Relaxed structures: NiIn2Te4

One point defect at a time was put into NiIn2Te4: Ni-on-In antisite (site 1 of 2); Te-on-In antisite (site 1 of 2); In vacancy (site 2 of 2). The perfect cell has 35 atoms. Its lattice was held, and the atoms relaxed.

NiIn2Te4 (I-4), relaxed in r2SCAN:
{"group": "I-4", "cell": {"a": 6.039, "c": 12.325}, "sites": [["In", "2b", 0, 0, 0.5], ["In", "2d", 0, 0.5, 0.75], ["Ni", "2a", 0, 0, 0], ["Te", "8g", 0.1959, 0.2529, 0.1267]]}

NiIn2Te4 (I-4), relaxed in PBEsol:
{"group": "I-4", "cell": {"a": 5.952, "c": 11.952}, "sites": [["In", "2b", 0, 0, 0.5], ["In", "2d", 0, 0.5, 0.75], ["Ni", "2a", 0, 0, 0], ["Te", "8g", 0.1839, 0.261, 0.1301]]}

A neutral Ni-on-In antisite (site 1 of 2) in NiIn2Te4 (I-4), 35-atom cell, relaxed in r2SCAN:
{"group": "I-4", "cell": {"a": 13.503, "c": 12.325}, "sites": [["In", "2c", 0, 0.5, 0.25], ["In", "8g", 0.0964, 0.8021, 0.7449], ["In", "8g", 0.0969, 0.2991, 0.0009], ["Ni", "2a", 0, 0, 0], ["Ni", "2b", 0, 0, 0.5], ["Ni", "8g", 0.1027, 0.2975, 0.4996], ["Te", "8g", 0.0264, 0.139, 0.1293], ["Te", "8g", 0.0395, 0.6719, 0.3755], ["Te", "8g", 0.0611, 0.1461, 0.6009], ["Te", "8g", 0.0626, 0.6295, 0.8718], ["Te", "8g", 0.2288, 0.7439, 0.1279]]}

A neutral Ni-on-In antisite (site 1 of 2) in NiIn2Te4 (I-4), 35-atom cell, relaxed in PBEsol:
{"group": "I-4", "cell": {"a": 13.308, "c": 11.952}, "sites": [["In", "2c", 0, 0.5, 0.25], ["In", "8g", 0.095, 0.8018, 0.7446], ["In", "8g", 0.097, 0.2991, 0.0015], ["Ni", "2a", 0, 0, 0], ["Ni", "2b", 0, 0, 0.5], ["Ni", "8g", 0.1032, 0.2975, 0.4989], ["Te", "8g", 0.02, 0.1396, 0.1332], ["Te", "8g", 0.04, 0.6789, 0.3719], ["Te", "8g", 0.062, 0.623, 0.8693], ["Te", "8g", 0.0688, 0.1433, 0.6035], ["Te", "8g", 0.223, 0.745, 0.1322]]}

A neutral Te-on-In antisite (site 1 of 2) in NiIn2Te4 (I-4), 35-atom cell, relaxed in r2SCAN:
{"group": "I-4", "cell": {"a": 13.503, "c": 12.325}, "sites": [["In", "2c", 0, 0.5, 0.25], ["In", "8g", 0.0964, 0.7982, 0.7479], ["In", "8g", 0.0993, 0.2989, 0.0061], ["Ni", "2a", 0, 0, 0], ["Ni", "8g", 0.1039, 0.3055, 0.4978], ["Te", "2b", 0, 0, 0.5], ["Te", "8g", 0.0284, 0.1373, 0.131], ["Te", "8g", 0.0389, 0.6715, 0.3723], ["Te", "8g", 0.056, 0.6282, 0.8738], ["Te", "8g", 0.0817, 0.1712, 0.6244], ["Te", "8g", 0.23, 0.7456, 0.1289]]}

A neutral Te-on-In antisite (site 1 of 2) in NiIn2Te4 (I-4), 35-atom cell, relaxed in PBEsol:
{"group": "I-4", "cell": {"a": 13.308, "c": 11.952}, "sites": [["In", "2c", 0, 0.5, 0.25], ["In", "8g", 0.0944, 0.7995, 0.7481], ["In", "8g", 0.0993, 0.3002, 0.0059], ["Ni", "2a", 0, 0, 0], ["Ni", "8g", 0.1057, 0.3038, 0.4989], ["Te", "2b", 0, 0, 0.5], ["Te", "8g", 0.022, 0.1388, 0.1334], ["Te", "8g", 0.0373, 0.6778, 0.3701], ["Te", "8g", 0.0557, 0.6227, 0.8701], ["Te", "8g", 0.0909, 0.168, 0.6308], ["Te", "8g", 0.225, 0.7471, 0.1338]]}

A neutral In vacancy (site 2 of 2) in NiIn2Te4 (I-4), 35-atom cell, relaxed in r2SCAN:
{"group": "I-4", "cell": {"a": 13.503, "c": 12.325}, "sites": [["In", "2b", 0, 0, 0.5], ["In", "8g", 0.0925, 0.8089, 0.745], ["In", "8g", 0.0995, 0.3056, 0.9997], ["Ni", "2a", 0, 0, 0], ["Ni", "8g", 0.0961, 0.3063, 0.5094], ["Te", "8g", 0.0138, 0.6108, 0.3789], ["Te", "8g", 0.0259, 0.1427, 0.1248], ["Te", "8g", 0.0576, 0.6329, 0.861], ["Te", "8g", 0.0847, 0.1556, 0.6266], ["Te", "8g", 0.2336, 0.2623, 0.3822]]}

A neutral In vacancy (site 2 of 2) in NiIn2Te4 (I-4), 35-atom cell, relaxed in PBEsol:
{"group": "I-4", "cell": {"a": 13.308, "c": 11.952}, "sites": [["In", "2b", 0, 0, 0.5], ["In", "8g", 0.0924, 0.808, 0.7453], ["In", "8g", 0.0989, 0.3053, 0.0023], ["Ni", "2a", 0, 0, 0], ["Ni", "8g", 0.0954, 0.3063, 0.5054], ["Te", "8g", 0.0152, 0.6145, 0.3698], ["Te", "8g", 0.0189, 0.1427, 0.1292], ["Te", "8g", 0.0578, 0.6261, 0.8599], ["Te", "8g", 0.0896, 0.1569, 0.6278], ["Te", "8g", 0.2313, 0.7367, 0.1214]]}
